Relaxed surfaces of SiC (R3m)

Miller indices refer to the conventional cell with roughly a = 3.1 Å, c = 68.0 Å. A slab's termination, or an adsorbate's site, needn't be the most stable one. Unless it was free, the lattice is the bulk crystal's, which may come from another functional.

A (10-17) slab (72 C and 72 Si atoms), relaxed in r2SCAN with the first 60 atoms held:
144
Lattice="6.1561 0 0 -1.539 23.5059 0 0 0 24.0026" pbc="T T F"
C 1.539 20.024 10.476
C 4.617 20.024 10.476
C 0 9.602 10.572
C 3.078 9.602 10.572
C 0 22.683 10.668
C 3.078 22.683 10.668
C 1.539 12.26 10.764
C 4.617 12.26 10.764
C 0 1.838 10.859
C 3.078 1.838 10.859
C 1.539 4.509 11.048
C 4.617 4.509 11.048
C 0 14.931 10.952
C 3.078 14.931 10.952
Si 1.539 18.197 10.977
Si 4.617 18.197 10.977
Si 0 7.775 11.073
Si 3.078 7.775 11.073
Si 0 20.862 11.168
Si 3.078 20.862 11.168
Si 1.539 10.439 11.263
Si 4.617 10.439 11.263
Si 0 0.017 11.359
Si 3.078 0.017 11.359
Si 1.539 2.682 11.549
Si 4.617 2.682 11.549
Si 0 13.104 11.454
Si 3.078 13.104 11.454
C 0 17.824 12.001
C 3.078 17.824 12.001
C 1.539 7.402 12.097
C 4.617 7.402 12.097
Si 0 16.003 12.501
Si 3.078 16.003 12.501
Si 1.539 5.581 12.597
Si 4.617 5.581 12.597
C 0 20.73 13.047
C 3.078 20.73 13.047
C 1.539 10.308 13.142
C 4.617 10.308 13.142
C 1.539 23.389 13.239
C 4.617 23.389 13.239
C 0 12.965 13.334
C 3.078 12.965 13.334
C 1.539 2.543 13.43
C 4.617 2.543 13.43
C 1.539 15.636 13.523
C 4.617 15.636 13.523
Si 0 18.903 13.548
Si 3.078 18.903 13.548
C 0 5.214 13.619
C 3.078 5.214 13.619
Si 1.539 8.481 13.644
Si 4.617 8.481 13.644
Si 1.539 21.567 13.738
Si 4.617 21.567 13.738
Si 0 11.145 13.834
Si 3.078 11.145 13.834
Si 1.539 0.722 13.93
Si 4.617 0.722 13.93
C -0.078 16.413 6.898
C 2.396 5.822 7.183
C 3.763 5.819 7.184
Si 1.636 4.129 7.574
Si 4.518 4.123 7.575
Si 0.005 14.823 7.599
Si 3.09 15.059 7.583
C 3.078 19.229 8.009
C 4.612 8.87 8.143
C 1.548 8.87 8.154
C 0.004 19.293 8.15
C 1.533 1.153 8.344
C 4.622 1.167 8.34
C 3.082 11.544 8.344
C 0.003 11.571 8.288
C 1.547 21.961 8.301
C 4.609 21.95 8.278
C 0 3.838 8.398
C 1.579 14.226 8.35
C 4.59 14.222 8.355
Si -0.01 17.483 8.369
Si 1.604 7.11 8.501
Si 4.555 7.113 8.498
Si 3.073 17.507 8.464
Si 1.574 20.132 8.512
Si 4.585 20.132 8.502
C 3.075 3.662 8.609
Si 3.083 9.738 8.599
Si -0.001 9.751 8.553
Si -0.011 22.855 8.667
Si 3.089 22.873 8.661
Si 1.545 12.37 8.809
Si 4.618 12.367 8.812
Si 0.001 1.937 8.9
Si 3.076 1.864 8.965
C 0 6.651 9.437
C 1.522 17.091 9.451
C 4.622 17.089 9.454
C 3.079 6.674 9.605
Si 0 4.89 10.017
Si 1.534 15.305 9.957
Si 4.622 15.303 9.958
Si 3.078 4.876 10.075
Si 1.539 13.83 14
Si 4.617 13.837 13.967
Si -0.001 3.413 14.072
Si 3.078 3.404 14.115
C 1.539 18.542 14.6
C 4.616 18.539 14.6
C 0 8.11 14.67
C 3.077 8.109 14.666
Si 1.538 16.737 15.121
Si 4.617 16.735 15.126
Si -0.002 6.3 15.212
Si 3.076 6.298 15.209
C 1.45 21.461 15.57
C 4.697 21.457 15.568
C 0.007 10.975 15.757
C 3.072 10.975 15.756
C 1.544 0.638 15.901
Si -0.006 22.359 15.945
C 4.583 0.433 16.015
C 1.539 13.609 15.992
C 4.617 13.63 16.024
C 0 16.254 15.987
C 3.078 16.254 15.984
C -0.019 3.194 16.115
C 3.086 3.177 16.078
C 1.535 5.809 16.068
C 4.616 5.838 16.079
Si 4.617 11.817 16.081
Si -0.064 1.377 16.227
Si 1.433 19.64 16.17
Si 4.719 19.637 16.17
Si -0.056 9.094 16.289
Si 3.134 9.094 16.288
Si 3.062 14.577 16.347
Si 3.074 21.853 16.334
Si 1.556 4.13 16.443
Si 4.591 4.159 16.443
Si 0.016 14.577 16.352
Si 1.54 11.779 16.469
Si 3.088 1.377 16.784
C 3.076 20.044 16.979

A (1 0 -1 10) slab (45 C and 45 Si atoms), relaxed in r2SCAN with the first 32 atoms held:
90
Lattice="3.0781 0 0 0 24.3474 0 0 0 26.0371" pbc="T T F"
C 1.539 0.559 10.857
C 1.539 19.565 11.042
C 0 22.231 10.952
Si 0 12.142 11.089
C 0 16.9 11.132
Si 1.539 23.142 11.549
C 1.539 3.546 11.595
Si 0 20.472 11.641
Si 1.539 17.806 11.732
Si 0 15.136 11.824
C 1.539 11.885 12.144
C 0 9.21 12.238
Si 1.539 1.788 12.284
C 1.539 6.546 12.328
Si 1.539 10.122 12.835
Si 0 7.452 12.927
C 1.539 14.873 12.881
Si 1.539 4.783 13.019
C 0 1.532 13.339
C 1.539 23.203 13.433
C 0 20.538 13.524
Si 1.539 13.115 13.57
C 1.539 17.873 13.614
Si 0 24.115 14.03
C 0 4.519 14.077
Si 1.539 21.445 14.123
Si 0 18.779 14.213
Si 1.539 16.109 14.305
C 0 12.858 14.625
C 1.539 10.183 14.72
Si 0 2.761 14.766
C 0 7.519 14.809
Si 0 11.537 7.123
C 1.539 10.183 7.215
C 0 7.344 7.387
Si 1.539 0.344 7.492
C 1.539 4.581 7.496
Si 1.539 8.287 7.683
Si 0 5.521 7.843
C 1.539 12.667 7.871
Si 1.539 2.901 8.096
C 0 24.007 8.328
C 1.539 21.319 8.56
C 1.539 15.895 8.788
C 0 18.612 8.764
Si 1.539 11.062 8.861
Si 0 22.182 8.97
C 0 2.565 9.134
Si 1.539 19.556 9.058
Si 1.539 14.106 9.204
Si 0 16.805 9.162
C 1.539 8.236 9.726
Si 0 0.836 9.835
C 0 5.587 9.835
C 0 10.825 9.814
C 0 13.849 10.337
Si 1.539 6.472 10.404
Si 0 9.055 10.372
Si 0 3.847 10.525
Si 1.539 8.41 15.319
Si 0 11.089 15.303
C 0 15.831 15.35
Si 0 5.768 15.548
C 1.539 2.529 15.824
C 1.539 21.495 16.022
C 0 24.185 15.967
Si 0 14.105 16.051
C 0 18.819 16.104
Si 1.539 0.784 16.506
C 1.539 5.547 16.645
Si 0 22.408 16.592
Si 1.539 19.677 16.721
Si 0 17.058 16.848
C 1.539 8.592 17.086
C 1.539 13.748 17.092
Si 1.539 3.795 17.318
C 0 11.049 17.508
Si 1.539 12.009 17.579
C 1.539 16.631 17.707
Si 0 9.099 17.857
Si 1.539 6.907 18.029
C 0 3.401 18.22
C 1.539 0.792 18.518
Si 1.539 15.081 18.616
C 1.539 19.873 18.571
C 0 22.49 18.601
Si 0 1.777 18.762
C 0 7.419 18.846
Si 0 20.652 18.854
Si 1.539 23.369 19.088

A (10-17) slab (36 C and 36 Si atoms), relaxed in r2SCAN with the first 32 atoms held:
72
Lattice="3.0781 0 0 -1.539 23.5059 0 0 0 23.5985" pbc="T T F"
C 1.539 20.024 9.976
C 0 9.602 10.072
C 0 22.683 10.168
C 1.539 12.26 10.264
C 0 1.838 10.36
C 1.539 4.509 10.548
C 0 14.931 10.453
Si 1.539 18.197 10.478
Si 0 7.775 10.573
Si 0 20.862 10.668
Si 1.539 10.439 10.764
Si 0 0.017 10.859
Si 1.539 2.682 11.05
Si 0 13.104 10.954
C 0 17.824 11.502
C 1.539 7.402 11.597
Si 0 16.003 12.001
Si 1.539 5.581 12.097
C 0 20.73 12.547
C 1.539 10.308 12.643
C 1.539 23.389 12.739
C 0 12.965 12.835
C 1.539 2.543 12.93
C 1.539 15.636 13.023
Si 0 18.903 13.048
C 0 5.214 13.119
Si 1.539 8.481 13.144
Si 1.539 21.567 13.239
Si 0 11.145 13.334
Si 1.539 0.722 13.43
Si 1.539 13.809 13.525
Si 0 3.387 13.62
Si 0 15.021 7.1
Si 1.539 4.611 7.179
C 0 19.199 7.525
C 1.539 8.792 7.639
C 0 11.521 7.826
C 1.539 14.246 7.842
C 1.539 21.92 7.809
C 1.539 1.14 7.876
C 0 3.844 7.939
Si 0 17.478 7.961
Si 1.539 20.073 7.983
Si 1.539 7.065 8.057
Si 0 9.684 8.082
Si 0 22.843 8.211
Si 1.539 12.364 8.305
Si 0 1.96 8.372
C 1.539 17.065 8.962
C 0 6.646 9.06
Si 1.539 15.281 9.473
Si 0 4.862 9.559
C 1.539 18.54 14.142
C 0 8.126 14.24
Si 0 6.31 14.727
Si 1.539 16.703 14.653
C 1.539 21.532 14.995
C 0 11.114 15.096
C 0 16.193 15.501
C 1.539 0.429 15.601
C 0 3.144 15.617
C 1.539 5.788 15.58
C 1.539 13.531 15.7
Si 1.539 19.712 15.678
Si 0 9.317 15.773
Si 0 21.933 15.808
Si 0 1.317 15.91
Si 1.539 11.604 15.888
Si 0 14.516 15.932
Si 1.539 4.117 15.966
C 1.539 9.753 16.646
C 0 20.134 16.56

A (11-26) slab (63 C and 63 Si atoms), relaxed in r2SCAN with the first 48 atoms held:
126
Lattice="5.3313 0 0 1.7771 22.8761 0 0 0 24.311" pbc="T T F"
C 5.331 1.475 10.164
Si 1.777 2.1 10.249
C 4.443 14.168 10.335
Si 2.666 14.787 10.419
C 1.777 3.977 10.504
Si 5.331 4.595 10.588
C 2.666 16.658 10.673
C 5.331 6.467 10.842
Si 6.22 17.283 10.758
Si 3.554 7.092 10.927
C 6.22 19.161 11.013
Si 2.666 19.779 11.097
C 3.554 8.969 11.182
Si 5.331 9.588 11.266
C 2.666 21.651 11.351
Si 4.443 22.272 11.435
C 5.331 11.459 11.52
Si 1.777 12.084 11.605
C 2.666 1.267 11.689
Si 4.443 1.893 11.774
C 1.777 13.961 11.86
Si 5.331 14.58 11.944
C 4.443 3.77 12.029
Si 2.666 4.388 12.113
C 5.331 16.451 12.198
Si 3.554 17.076 12.283
C 2.666 6.259 12.367
Si 0.889 6.885 12.452
C 3.554 18.954 12.538
Si 5.331 19.572 12.622
C 0.889 8.762 12.707
Si 2.666 9.381 12.791
C 5.331 21.444 12.876
C 2.666 11.252 13.045
Si 1.777 22.065 12.96
Si 4.443 11.877 13.13
C 5.331 1.06 13.214
Si 1.777 1.686 13.299
C 4.443 13.754 13.385
Si 2.666 14.373 13.469
C 1.777 3.563 13.554
Si 5.331 4.181 13.638
C 2.666 16.244 13.723
Si 6.22 16.869 13.808
C 5.331 6.052 13.892
Si 3.554 6.678 13.977
C 6.22 18.746 14.063
Si 2.666 19.365 14.147
C 2.645 12.108 6.898
Si 4.94 0.027 7.138
C 5.3 1.77 7.13
Si 4.225 12.782 7.271
C 4.447 14.544 7.288
Si 1.544 2.538 7.445
C 1.701 4.28 7.515
Si 2.848 15.266 7.573
C 2.655 17.037 7.596
Si 5.477 5.094 7.761
C 5.313 6.848 7.757
Si 6.402 17.739 7.961
C 6.251 19.5 8
Si 3.734 7.566 8.131
C 3.596 9.316 8.192
Si 2.525 20.189 8.249
C 2.736 22.004 8.159
Si 5.178 10.06 8.43
C 5.348 11.864 8.441
Si 4.545 22.688 8.358
Si 1.813 12.463 8.464
C 2.663 1.656 8.62
Si 4.428 2.311 8.661
C 1.764 14.353 8.777
Si 5.338 14.971 8.84
C 4.406 4.167 8.95
Si 2.649 4.789 9.023
C 5.304 16.843 9.129
Si 3.539 17.47 9.172
C 2.633 6.652 9.289
Si 0.871 7.298 9.335
C 3.585 19.353 9.468
Si 5.348 19.973 9.548
C 0.913 9.174 9.622
Si 2.673 9.814 9.724
C 5.347 21.84 9.826
Si 1.791 22.488 9.927
C 2.656 11.666 9.987
Si 4.424 12.302 10.113
C 3.529 8.541 14.213
Si 5.299 9.179 14.285
C 2.625 21.234 14.339
C 5.342 11.03 14.535
Si 4.408 21.844 14.498
Si 1.781 11.645 14.694
C 2.681 0.827 14.767
Si 4.453 1.44 14.895
C 1.781 13.514 14.926
C 4.421 3.325 15.104
Si 5.351 14.114 15.074
Si 2.668 3.979 15.205
C 5.348 16.011 15.284
C 2.642 5.85 15.442
Si 3.565 16.585 15.387
C 3.622 18.423 15.525
Si 0.87 6.492 15.59
Si 5.354 19.094 15.729
C 0.862 8.372 15.772
Si 2.605 9.014 15.882
C 2.67 10.809 16.022
Si 4.366 11.435 16.137
C 4.746 20.833 16.069
Si 2.133 21.752 16.097
Si 1.584 1.421 16.158
C 5.338 0.608 16.282
Si 2.878 14.036 16.34
C 4.452 13.226 16.41
C 1.732 3.118 16.531
Si 5.487 3.935 16.498
Si 6.487 16.61 16.652
Si 3.758 6.456 16.801
C 2.697 15.749 16.789
Si 2.72 19.125 16.947
C 3.565 20.828 16.911
C 5.311 5.618 16.966
Si 5.071 9.179 17.046
C 6.407 18.35 17.039
C 3.606 8.159 17.174

A (10-14) slab (36 C and 36 Si atoms), relaxed in r2SCAN with the first 28 atoms held:
72
Lattice="3.0781 0 0 0 22.945 0 0 0 24.4503" pbc="T T F"
Si 0 19.927 10.275
C 1.539 1.47 10.47
C 0 16.814 10.763
Si 1.539 22.549 10.763
C 0 4.103 10.957
C 1.539 9.218 11.054
Si 0 14.949 11.055
Si 0 2.231 11.25
Si 1.539 7.346 11.348
C 0 11.837 11.543
Si 0 9.972 11.835
C 1.539 14.47 12.03
C 0 19.585 12.127
C 0 6.86 12.323
Si 1.539 12.599 12.323
Si 0 17.713 12.42
Si 0 4.995 12.616
C 1.539 22.206 12.615
Si 1.539 20.339 12.908
C 0 1.883 13.104
Si 0 0.017 13.396
C 1.539 17.227 13.396
C 1.539 4.516 13.59
C 0 9.63 13.688
Si 1.539 15.362 13.689
Si 1.539 2.644 13.884
Si 0 7.759 13.981
C 1.539 12.25 14.176
C 0 18.688 7.029
Si 0 17.002 7.35
C 1.539 21.35 7.544
Si 0 4.594 7.621
Si 1.539 19.52 7.573
C 0 1.077 7.945
C 1.539 16.239 8.038
Si 0 22.193 8.054
C 1.539 3.749 8.29
Si 1.539 1.835 8.516
C 0 8.694 8.544
Si 1.539 14.442 8.552
Si 0 6.93 8.77
C 1.539 11.412 8.968
Si 1.539 9.549 9.067
C 0 13.995 9.41
C 1.539 19.163 9.515
Si 0 12.096 9.644
C 1.539 6.399 9.717
Si 1.539 17.323 9.806
Si 1.539 4.57 10.018
C 0 21.784 10.022
Si 1.539 10.402 14.364
C 0 14.879 14.666
C 1.539 19.94 14.76
C 1.539 7.287 15.018
Si 0 13.018 14.97
Si 1.539 18.068 15.123
Si 1.539 5.425 15.31
C 0 22.519 15.324
Si 0 20.629 15.443
C 1.539 2.198 15.834
Si 1.539 0.338 16.03
C 0 17.618 15.971
C 0 4.829 16.105
C 1.539 10.181 16.141
Si 0 3.121 16.285
Si 0 15.813 16.44
Si 1.539 8.319 16.644
Si 0 10.595 16.987
C 0 12.512 17.05
C 1.539 15.171 17.192
Si 1.539 13.462 17.422
C 0 8.68 17.555

A (11-29) slab (63 C and 63 Si atoms), relaxed in r2SCAN with the first 54 atoms held:
126
Lattice="5.3313 0 0 -0.8886 23.1335 0 0 0 24.9046" pbc="T T F"
C 2.666 5.883 10.379
C 1.777 13.601 10.38
C 2.666 21.308 10.379
Si 0.889 6.501 10.505
Si 0 14.213 10.505
Si 4.443 21.922 10.504
C 0 0.639 10.881
C 0.889 8.357 10.883
C 0 16.063 10.882
Si 1.777 1.257 11.007
Si 2.666 8.969 11.007
Si 3.554 16.682 11.008
C 1.777 3.114 11.385
C 2.666 10.819 11.384
C 3.554 18.538 11.386
Si 0 3.725 11.51
Si 4.443 11.438 11.51
Si 0 19.15 11.51
C 0 5.575 11.887
C 4.443 13.294 11.888
C 0 21.001 11.887
Si 3.554 6.194 12.013
Si 2.666 13.906 12.013
Si 1.777 21.614 12.012
C 2.666 0.332 12.389
C 3.554 8.05 12.391
C 2.666 15.756 12.39
Si 4.443 0.95 12.515
Si 0 8.662 12.515
Si 0.889 16.374 12.516
C 4.443 2.806 12.893
C 0 10.512 12.892
C 0.889 18.231 12.894
Si 2.666 3.418 13.018
Si 1.777 11.131 13.018
Si 2.666 18.843 13.018
C 2.666 5.268 13.395
C 1.777 12.987 13.396
C 2.666 20.694 13.395
Si 0.889 5.887 13.521
Si 0 13.598 13.521
Si 4.443 21.307 13.52
C 0 0.025 13.897
C 0.889 7.743 13.899
C 0 15.449 13.898
Si 1.777 0.643 14.023
Si 2.666 8.355 14.023
Si 3.554 16.067 14.024
C 1.777 2.499 14.401
C 2.666 10.205 14.4
C 3.554 17.924 14.402
Si 0 3.111 14.526
Si 4.443 10.824 14.526
Si 0 18.536 14.526
Si 1.615 12.078 7.244
C 0.252 10.861 7.263
C 1.649 13.87 7.382
C 2.587 7.507 7.487
Si 0.826 7.5 7.555
Si 0.15 14.773 7.693
C 0.651 9.48 7.806
C 0.005 16.541 7.827
C -0.076 2.18 7.89
Si 1.69 2.1 8.111
Si 2.551 9.309 8.1
Si 3.77 17.279 8.241
C 2.781 11.228 8.349
C 1.95 3.834 8.407
C 3.622 19.029 8.426
Si 0.151 4.157 8.502
Si 4.496 11.848 8.479
C -0.047 6.189 8.706
Si -0.155 19.816 8.738
C 4.41 13.761 8.787
Si 2.649 14.398 8.901
C -0.001 21.583 8.882
Si 3.528 6.848 8.952
Si 1.582 22.264 9.243
C 2.671 0.946 9.273
C 2.651 16.278 9.308
Si 0.893 16.943 9.411
Si 4.447 1.643 9.458
C 3.596 8.659 9.508
Si -0.046 9.347 9.586
C 0.922 18.801 9.834
C 4.444 3.464 9.955
Si 2.714 4.08 10.013
C 0.022 11.145 9.972
Si 1.795 11.717 10.021
Si 2.67 19.437 9.961
C -0.023 4.962 14.891
C 4.434 12.657 14.922
C -0.019 20.377 14.895
Si 1.754 21.014 15.008
Si 3.532 5.572 15.085
Si 2.665 13.243 15.089
C 3.532 7.432 15.445
C 2.649 15.112 15.426
C 1.791 22.86 15.386
Si 4.459 0.332 15.586
Si -0.05 8.046 15.593
Si 0.887 15.735 15.603
C 0.013 9.854 15.793
C 4.46 2.192 15.94
C 0.918 17.6 15.931
Si 1.701 10.49 16.001
Si 2.711 2.798 16.107
Si 2.663 18.242 16.089
C 2.634 4.598 16.322
C 1.756 12.265 16.37
Si 0.193 13.104 16.359
C 2.655 20.096 16.431
Si 0.959 5.247 16.512
Si 4.396 20.736 16.598
C 0.933 7.055 16.816
Si 2.393 8.075 16.785
Si 3.768 15.607 16.816
C 4.455 22.52 16.841
C 0.001 14.778 16.919
Si 1.694 0.013 17.016
C 1.739 1.817 17.331
Si 0.272 2.822 17.283
C 3.635 17.285 17.336
Si -0.133 18.13 17.356
Si 1.52 20.813 17.74
C 0.056 19.817 17.868

A (01-15) slab (72 C and 72 Si atoms), relaxed in r2SCAN with the first 60 atoms held:
144
Lattice="6.1561 0 0 1.539 23.0994 0 0 0 23.8204" pbc="T T F"
Si 1.539 14.336 10.082
Si 4.617 14.336 10.082
C 3.078 18.839 10.059
C 6.156 18.839 10.059
C 3.078 0.845 10.154
C 6.156 0.845 10.154
Si 1.539 6.579 10.372
Si 4.617 6.579 10.372
C 1.539 16.189 10.445
C 4.617 16.189 10.445
Si 3.078 11.694 10.469
Si 6.156 11.694 10.469
C 1.539 8.438 10.737
C 4.617 8.438 10.737
Si 3.078 3.936 10.76
Si 6.156 3.936 10.76
C 3.078 13.553 10.834
C 6.156 13.553 10.834
Si 1.539 1.293 11.147
Si 4.617 1.293 11.147
C 3.078 5.789 11.123
C 6.156 5.789 11.123
Si 1.539 19.281 11.051
Si 4.617 19.281 11.051
C 1.539 21.134 11.414
C 4.617 21.134 11.414
C 1.539 3.152 11.512
C 4.617 3.152 11.512
Si 3.078 8.88 11.729
Si 6.156 8.88 11.729
C 3.078 10.733 12.092
C 6.156 10.733 12.092
Si 1.539 16.467 12.31
Si 4.617 16.467 12.31
Si 3.078 21.578 12.406
Si 6.156 21.578 12.406
Si 3.078 13.824 12.698
Si 6.156 13.824 12.698
C 1.539 18.326 12.675
C 4.617 18.326 12.675
C 1.539 0.332 12.77
C 4.617 0.332 12.77
Si 3.078 6.067 12.988
Si 6.156 6.067 12.988
Si 1.539 11.181 13.085
Si 4.617 11.181 13.085
C 3.078 15.677 13.061
C 6.156 15.677 13.061
Si 1.539 3.423 13.376
Si 4.617 3.423 13.376
C 3.078 7.925 13.353
C 6.156 7.925 13.353
C 1.539 13.04 13.45
C 4.617 13.04 13.45
C 1.539 5.276 13.739
C 4.617 5.276 13.739
Si 3.078 18.768 13.667
Si 6.156 18.768 13.667
Si 3.078 0.781 13.763
Si 6.156 0.781 13.763
C 3.079 12.698 6.884
C 6.156 12.698 6.884
Si 1.541 17.485 7.238
Si 4.619 17.49 7.235
Si 5.8 22.712 7.302
Si 3.48 22.751 7.397
Si 3.08 14.59 7.5
Si 6.157 14.59 7.499
C 3.081 16.529 7.539
C 6.157 16.528 7.537
C 1.543 19.194 7.532
C 4.622 19.199 7.535
C 4.61 1.335 7.63
C 1.513 1.351 7.561
Si 1.54 12.326 7.789
Si 4.617 12.325 7.789
Si 4.614 4.349 8.043
Si 3.094 7.16 7.975
Si 6.134 7.162 7.972
C 3.076 8.856 8.231
C 6.155 8.857 8.232
C 1.535 6.225 8.345
C 1.54 14.174 8.328
C 4.618 14.173 8.328
Si 1.532 4.405 8.39
C 4.615 6.213 8.391
Si 3.08 19.733 8.355
Si 6.164 19.739 8.354
Si 6.16 1.746 8.479
Si 3.055 1.794 8.456
C 3.061 21.586 8.77
C 6.178 21.589 8.773
C 3.082 3.648 8.876
C 6.144 3.627 8.863
Si 1.538 9.418 9.049
Si 4.616 9.417 9.053
C 1.539 11.263 9.408
C 4.617 11.263 9.408
Si 3.079 16.976 9.694
Si 6.156 16.975 9.694
Si 1.539 22.086 9.764
Si 4.628 22.084 9.787
C 6.154 20.624 13.971
C 3.078 2.634 14.101
C 6.156 2.634 14.101
C 3.078 20.594 14.144
Si 1.539 8.356 14.306
Si 4.618 8.356 14.306
C 1.538 10.17 14.677
C 4.618 10.169 14.677
Si 6.156 15.798 14.938
Si 3.078 15.884 14.988
Si 1.466 21.023 15.072
Si 4.69 21.022 15.073
C 6.156 17.616 15.177
C 3.078 17.82 15.351
Si 1.547 13.262 15.459
Si 4.609 13.263 15.458
C 1.531 22.845 15.457
C 4.624 22.845 15.457
Si 3.078 10.649 15.649
Si 6.156 10.657 15.647
C 1.546 15.118 15.598
C 4.61 15.118 15.598
Si 1.539 5.571 15.694
Si 4.617 5.569 15.694
C 6.156 12.408 15.948
C 1.539 7.471 16.002
C 4.618 7.47 16.001
C 3.078 12.395 15.958
Si 3.077 2.969 16.078
Si 6.157 2.969 16.078
Si 1.539 0.451 16.194
Si 4.617 0.467 16.206
C 3.077 4.792 16.236
C 6.157 4.791 16.237
Si 1.445 18.114 16.19
Si 4.712 18.114 16.19
C 5.461 19.855 16.425
C 6.852 19.855 16.425
C 1.539 2.119 16.586
C 4.617 2.133 16.596
Si 3.078 8.285 16.698
Si 6.156 8.286 16.703

A (1 1 -2 12) slab (63 C and 63 Si atoms), relaxed in r2SCAN with the first 46 atoms held:
126
Lattice="5.3313 0 0 1.7771 23.4891 0 0 0 23.953" pbc="T T F"
C 2.666 11.16 10.16
Si 3.554 17.034 10.161
C 5.331 5.894 10.325
Si 4.443 11.769 10.326
C 2.666 0.629 10.49
Si 3.554 6.504 10.491
Si 4.443 1.238 10.656
C 3.554 18.862 10.658
C 4.443 13.597 10.822
Si 5.331 19.465 10.821
C 3.554 8.332 10.987
Si 2.666 14.199 10.986
C 4.443 3.066 11.152
Si 5.331 8.934 11.151
Si 2.666 3.669 11.316
C 5.331 21.288 11.316
C 2.666 16.022 11.481
Si 1.777 21.892 11.48
C 5.331 10.756 11.646
Si 6.22 16.631 11.646
C 2.666 5.491 11.811
Si 1.777 11.366 11.811
C 5.331 0.226 11.975
Si 0.889 6.1 11.976
Si 1.777 0.835 12.141
C 6.22 18.459 12.143
C 1.777 13.194 12.308
Si 2.666 19.062 12.306
C 0.889 7.928 12.472
Si 5.331 13.796 12.471
C 1.777 2.663 12.637
Si 2.666 8.531 12.636
Si 5.331 3.265 12.801
C 2.666 20.885 12.802
C 5.331 15.618 12.966
Si 4.443 21.489 12.966
C 2.666 10.353 13.131
Si 3.554 16.227 13.132
C 5.331 5.088 13.296
Si 4.443 10.962 13.296
Si 3.554 5.697 13.461
C 4.443 23.312 13.461
Si 4.443 0.432 13.626
C 3.554 18.056 13.628
C 4.443 12.79 13.793
Si 5.331 18.658 13.792
Si 5.693 4.8 7.148
C 2.67 11.982 7.148
C 5.281 18.294 7.184
C 2.936 21.676 7.189
Si 3.524 18.321 7.26
Si 4.306 22.844 7.273
C 5.334 6.534 7.354
C 2.626 1.189 7.469
Si 4.226 12.651 7.595
C 3.353 20.241 7.68
Si 3.775 7.289 7.765
C 4.451 14.406 7.835
Si 4.199 1.896 7.878
Si 5.234 20.05 7.95
C 4.349 3.745 8.079
C 3.648 9.019 8.079
Si 2.855 15.101 8.18
Si 2.543 4.457 8.311
C 5.474 21.923 8.311
Si 5.211 9.786 8.393
C 2.634 16.944 8.36
Si 1.85 22.509 8.471
C 5.368 11.581 8.626
Si 6.183 17.547 8.622
Si 1.84 12.179 8.734
C 2.655 6.264 8.818
C 5.353 0.923 8.917
Si 0.89 6.91 8.937
Si 1.767 1.573 9.088
C 1.777 14.045 9.287
C 6.269 19.287 9.307
Si 5.337 14.635 9.448
Si 2.636 19.96 9.432
C 0.933 8.737 9.461
Si 2.687 9.362 9.644
C 1.754 3.411 9.658
Si 5.311 4.061 9.83
C 5.327 16.45 9.937
C 2.691 21.728 9.931
Si 4.473 22.266 10.007
C 3.53 7.509 13.938
Si 2.68 13.404 13.942
C 4.476 2.277 14.04
Si 5.301 8.15 14.1
Si 2.664 2.865 14.29
C 5.329 20.46 14.252
C 2.647 15.216 14.427
Si 1.758 21.024 14.501
C 5.343 9.96 14.601
Si 6.203 15.804 14.67
C 2.632 4.673 14.84
Si 1.795 10.556 14.841
Si 0.856 5.308 15.024
C 1.777 22.916 15.011
C 6.19 17.625 15.143
C 1.799 12.392 15.29
Si 2.601 18.227 15.349
Si 3.577 23.315 15.26
C 0.861 7.144 15.467
Si 5.383 12.98 15.516
Si 2.605 7.788 15.647
C 2.403 1.576 15.713
C 2.635 20.007 15.697
Si 4.869 2.666 15.784
C 5.302 14.759 15.839
Si 4.366 20.476 15.916
C 2.658 9.533 16.05
Si 3.622 15.387 16.073
Si 4.331 10.172 16.235
C 5.309 4.269 16.296
Si 3.743 5.142 16.291
C 3.602 1.465 16.416
C 4.451 22.214 16.436
Si 5.904 23.152 16.42
C 3.559 17.158 16.529
Si 5.021 18.158 16.489
C 4.411 11.933 16.684
Si 2.946 12.942 16.67
C 3.613 6.786 16.834
Si 5.084 7.827 16.837
